Relaxed structures: amorphous Si0.7P0.3O1.84N0.2 on GaN

The learned potential PET-MAD made the insulator by melting and quenching. DFT then relaxed each cell, the stacks only partly.

A periodic stack with two interfaces, and hydrogen caps where the channel is cut (Ga120H18N130O80P12Si28), relaxed in r2SCAN:
388
Lattice="9.5674 5.5237 0 -9.5674 5.5237 0 0 0 47.685" pbc="T T T"
Ga 0.037 11.013 0.012
Ga 0.081 5.542 0.057
Ga 1.57 8.207 0.146
Ga -1.561 8.309 0.053
Ga 1.613 2.75 0.246
Ga 4.813 2.784 0.172
N -1.518 4.563 0.576
N 4.81 4.622 0.627
N 7.976 4.619 0.638
N -6.348 7.34 0.618
N -3.162 7.366 0.604
N 3.222 7.394 0.613
N 6.326 7.353 0.585
N 1.64 10.082 0.604
N 0.034 1.819 0.678
N -4.722 4.628 0.651
N 1.67 4.586 0.672
N -0.025 7.362 0.754
Ga 6.358 7.36 2.544
Ga -0.011 1.835 2.628
Ga -7.966 4.601 2.586
Ga -4.773 4.598 2.575
Ga -1.586 4.592 2.566
Ga 1.606 4.612 2.633
Ga 4.792 4.62 2.597
Ga 7.964 4.611 2.582
Ga -6.371 7.349 2.632
Ga -3.176 7.356 2.603
Ga 3.206 7.376 2.586
Ga -0.005 7.368 2.663
N 0 0 3.237
N -4.784 2.762 3.237
N -1.595 2.762 3.237
N 1.595 2.762 3.237
N 4.784 2.762 3.237
N -6.378 5.524 3.237
N -3.189 5.524 3.237
N 0 5.524 3.237
N 3.189 5.524 3.237
N 6.378 5.524 3.237
N -1.595 8.286 3.237
N 1.595 8.286 3.237
Ga 0 0 5.194
Ga -4.784 2.762 5.194
Ga -1.595 2.762 5.194
Ga 1.595 2.762 5.194
Ga 4.784 2.762 5.194
Ga -6.378 5.524 5.194
Ga -3.189 5.524 5.194
Ga 0 5.524 5.194
Ga 3.189 5.524 5.194
Ga 6.378 5.524 5.194
Ga -1.595 8.286 5.194
Ga 1.595 8.286 5.194
N -3.189 1.841 5.835
N 0 1.841 5.835
N 3.189 1.841 5.835
N -7.973 4.603 5.835
N -4.784 4.603 5.835
N -1.595 4.603 5.835
N 1.595 4.603 5.835
N 4.784 4.603 5.835
N 7.973 4.603 5.835
N -3.189 7.365 5.835
N 0 7.365 5.835
N 3.189 7.365 5.835
Ga -3.189 1.841 7.792
Ga 0 1.841 7.792
Ga 3.189 1.841 7.792
Ga -7.973 4.603 7.792
Ga -4.784 4.603 7.792
Ga -1.595 4.603 7.792
Ga 1.595 4.603 7.792
Ga 4.784 4.603 7.792
Ga 7.973 4.603 7.792
Ga -3.189 7.365 7.792
Ga 0 7.365 7.792
Ga 3.189 7.365 7.792
N 0 0 8.432
N -4.784 2.762 8.432
N -1.595 2.762 8.432
N 1.595 2.762 8.432
N 4.784 2.762 8.432
N -6.378 5.524 8.432
N -3.189 5.524 8.432
N 0 5.524 8.432
N 3.189 5.524 8.432
N 6.378 5.524 8.432
N -1.595 8.286 8.432
N 1.595 8.286 8.432
Ga 0 0 10.389
Ga -4.784 2.762 10.389
Ga -1.595 2.762 10.389
Ga 1.595 2.762 10.389
Ga 4.784 2.762 10.389
Ga -6.378 5.524 10.389
Ga -3.189 5.524 10.389
Ga 0 5.524 10.389
Ga 3.189 5.524 10.389
Ga 6.378 5.524 10.389
Ga -1.595 8.286 10.389
Ga 1.595 8.286 10.389
N -3.189 1.841 11.029
N 0 1.841 11.029
N 3.189 1.841 11.029
N -7.973 4.603 11.029
N -4.784 4.603 11.029
N -1.595 4.603 11.029
N 1.595 4.603 11.029
N 4.784 4.603 11.029
N 7.973 4.603 11.029
N -3.189 7.365 11.029
N 0 7.365 11.029
N 3.189 7.365 11.029
H -3.189 1.841 12.049
H 0 1.841 12.049
H 3.189 1.841 12.049
H -7.973 4.603 12.049
H -1.595 4.603 12.049
H 4.784 4.603 12.049
H -3.189 7.365 12.049
H 0 7.365 12.049
H 3.189 7.365 12.049
H -3.189 1.841 16.009
H 0 1.841 16.009
H 3.189 1.841 16.009
H -7.973 4.603 16.009
H -1.595 4.603 16.009
H 4.784 4.603 16.009
H -3.189 7.365 16.009
H 0 7.365 16.009
H 3.189 7.365 16.009
N -3.189 1.841 17.029
N 0 1.841 17.029
N 3.189 1.841 17.029
N -7.973 4.603 17.029
N -4.784 4.603 17.029
N -1.595 4.603 17.029
N 1.595 4.603 17.029
N 4.784 4.603 17.029
N 7.973 4.603 17.029
N -3.189 7.365 17.029
N 0 7.365 17.029
N 3.189 7.365 17.029
Ga 0 0 17.669
Ga -4.784 2.762 17.669
Ga -1.595 2.762 17.669
Ga 1.595 2.762 17.669
Ga 4.784 2.762 17.669
Ga -6.378 5.524 17.669
Ga -3.189 5.524 17.669
Ga 0 5.524 17.669
Ga 3.189 5.524 17.669
Ga 6.378 5.524 17.669
Ga -1.595 8.286 17.669
Ga 1.595 8.286 17.669
N 0 0 19.626
N -4.784 2.762 19.626
N -1.595 2.762 19.626
N 1.595 2.762 19.626
N 4.784 2.762 19.626
N -6.378 5.524 19.626
N -3.189 5.524 19.626
N 0 5.524 19.626
N 3.189 5.524 19.626
N 6.378 5.524 19.626
N -1.595 8.286 19.626
N 1.595 8.286 19.626
Ga -3.189 1.841 20.266
Ga 0 1.841 20.266
Ga 3.189 1.841 20.266
Ga -7.973 4.603 20.266
Ga -4.784 4.603 20.266
Ga -1.595 4.603 20.266
Ga 1.595 4.603 20.266
Ga 4.784 4.603 20.266
Ga 7.973 4.603 20.266
Ga -3.189 7.365 20.266
Ga 0 7.365 20.266
Ga 3.189 7.365 20.266
N -3.189 1.841 22.223
N 0 1.841 22.223
N 3.189 1.841 22.223
N -7.973 4.603 22.223
N -4.784 4.603 22.223
N -1.595 4.603 22.223
N 1.595 4.603 22.223
N 4.784 4.603 22.223
N 7.973 4.603 22.223
N -3.189 7.365 22.223
N 0 7.365 22.223
N 3.189 7.365 22.223
Ga 0 0 22.863
Ga -4.784 2.762 22.863
Ga -1.595 2.762 22.863
Ga 1.595 2.762 22.863
Ga 4.784 2.762 22.863
Ga -6.378 5.524 22.863
Ga -3.189 5.524 22.863
Ga 0 5.524 22.863
Ga 3.189 5.524 22.863
Ga 6.378 5.524 22.863
Ga -1.595 8.286 22.863
Ga 1.595 8.286 22.863
N 0 0 24.82
N -4.784 2.762 24.82
N -1.595 2.762 24.82
N 1.595 2.762 24.82
N 4.784 2.762 24.82
N -6.378 5.524 24.82
N -3.189 5.524 24.82
N 0 5.524 24.82
N 3.189 5.524 24.82
N 6.378 5.524 24.82
N -1.595 8.286 24.82
N 1.595 8.286 24.82
Ga 3.171 1.836 25.418
Ga -4.789 4.609 25.405
Ga 4.784 4.618 25.412
Ga -3.179 7.372 25.421
Ga -0.019 1.846 25.526
Ga -3.181 1.852 25.535
Ga -1.601 4.585 25.456
Ga 1.599 4.603 25.46
Ga 0.001 7.355 25.52
Ga 3.189 7.37 25.471
Ga -1.592 10.125 25.505
Ga 1.578 10.129 25.518
N 3.139 1.839 27.339
N 4.763 4.612 27.327
N -4.81 4.662 27.305
N -1.671 4.597 27.357
N 1.613 4.608 27.423
N -3.209 7.411 27.373
N 3.177 7.369 27.417
N -0.039 1.869 27.479
N -0.015 7.313 27.517
N 6.344 7.367 27.499
N -1.617 10.097 27.486
N 1.538 10.134 27.513
Ga 4.733 2.773 27.805
Ga -3.217 5.56 27.858
Ga -4.819 2.821 28.035
Ga 1.547 2.771 28.022
Ga -0.05 5.395 28.032
Ga -6.393 5.51 28.005
Ga 3.201 5.537 28.006
Ga 6.348 5.523 28.049
Ga -1.63 8.248 28.146
Ga 1.603 8.268 28.147
Ga 9.461 5.568 28.21
Ga -1.64 2.798 28.468
O -0.33 4.16 29.501
O -1.312 1.179 29.686
O -5.269 3.601 29.652
O 4.373 2.869 29.761
O 5.964 4.943 29.816
O -3.543 5.852 29.817
O -6.27 6.055 29.826
O 1.866 2.593 29.916
O -2.742 3.378 29.876
O 3.501 5.319 29.873
O 1.873 8.178 29.936
N -1.77 8.024 30.059
O 0.061 10.285 30.162
Si -3.978 4.239 30.337
P 3.152 1.933 30.359
P 4.665 4.549 30.502
O 0.805 5.989 30.586
Si -2.619 6.794 30.901
Si -0.281 4.869 30.961
Si 8.707 5.962 31.035
Si -0.811 9.066 31.017
Si 1.4 7.353 31.201
O -1.602 5.675 31.481
O 7.939 4.727 31.803
O -4.138 4.483 31.922
O -6.189 7.449 31.872
O 0.218 8.227 31.939
N 4.66 4.252 31.998
O -3.567 7.37 32.093
O -0.203 1.358 32.196
O 0.178 3.917 32.171
O 2.424 6.823 32.331
O 4.956 7.537 32.491
Si -4.867 8.23 32.615
O -2.172 2.971 32.769
Si -0.61 2.743 32.949
Si -3.713 3.288 32.922
Si 3.667 6.974 33.295
O -5.131 8.012 34.206
O 4.155 5.77 34.269
O 3.259 8.214 34.341
O -4.093 3.803 34.43
O 6.714 6.203 34.46
O -0.322 2.905 34.559
N 2.137 3.373 34.74
O 0.417 5.229 35.214
P 5.468 6.065 35.239
P -5.149 3.058 35.334
P 3.406 2.711 35.397
P 0.764 3.704 35.374
O -0.56 7.719 35.723
N 4.994 7.363 36.103
N -6.364 6.897 36.19
N -3.078 8.792 36.191
O -5.733 4.134 36.258
O 4.011 3.797 36.382
Si -0.128 6.301 36.359
P 5.506 4.384 36.645
Si -1.507 8.719 36.653
O -0.861 10.21 36.821
O 0.556 3.392 36.869
O -1.466 5.588 36.935
O 1.213 6.527 37.322
O -8.104 5.386 37.408
P -6.981 6.48 37.566
O -3.706 4.19 37.844
Si -5.302 4.154 37.858
Si -0.068 10.896 38.029
Si -2.235 4.829 38.149
N 5.562 4.996 38.077
O -1.239 8.027 38.13
O -0.462 1.352 38.384
O 1.994 2.061 38.433
O -5.912 5.6 38.371
Si 0.248 2.821 38.462
Si 1.991 7.26 38.539
N 3.376 8.307 38.481
O -1.246 3.666 38.589
N 3.604 6.909 38.962
Si 5.148 6.076 39.216
O -2.604 5.911 39.301
O -0.204 10.012 39.404
Si -0.534 8.426 39.517
O 6.139 7.334 39.584
O 0.889 7.627 39.634
O 0.715 3.479 39.929
O 5.124 5.225 40.672
O -1.497 7.891 40.719
Si -2.125 6.383 40.757
Si -3.057 2.489 40.993
Si -0.304 3.865 41.126
O -1.497 2.76 41.242
O -3.936 3.837 41.248
O -0.932 5.357 41.154
O -3.381 6.291 41.821
P 4.925 5.868 42.087
O 6.019 6.997 42.178
O 2.023 8.734 42.19
O 3.555 6.256 42.344
O 0.534 3.827 42.526
Si -3.876 4.88 42.482
O 5.493 4.881 43.182
O -2.654 4.435 43.47
O -5.157 4.85 43.48
P 1.683 8.251 43.514
O 0.095 8.726 43.795
N 1.65 6.727 43.922
O 7.896 5.889 43.971
O -1.312 6.654 43.992
O -2.354 8.855 43.986
Si 0.518 3.614 44.089
Si 6.678 4.873 44.283
O 0.444 2.046 44.425
P -1.122 8.096 44.473
Si -1.921 5.243 44.628
O 2.384 9.058 44.698
O 1.844 4.297 44.801
Si -5.743 4.33 44.916
O -0.628 4.357 44.997
Si -0.709 1.092 45.065
P 1.999 5.846 45.118
O -4.828 3.277 45.763
O 6.224 4.912 45.825
O -6.093 5.617 45.842
O 3.373 5.861 45.836
O -9.504 5.486 45.911
O -2.819 5.652 45.872
O -1.686 1.984 45.997
O -1.017 8.181 45.981
O 0.996 6.245 46.282
Ga -4.769 2.83 47.531
Ga 6.412 5.528 47.539
Ga -6.32 5.49 47.621
Ga -3.138 5.5 47.642
Ga -1.59 2.689 47.653
Ga 3.245 5.558 47.668
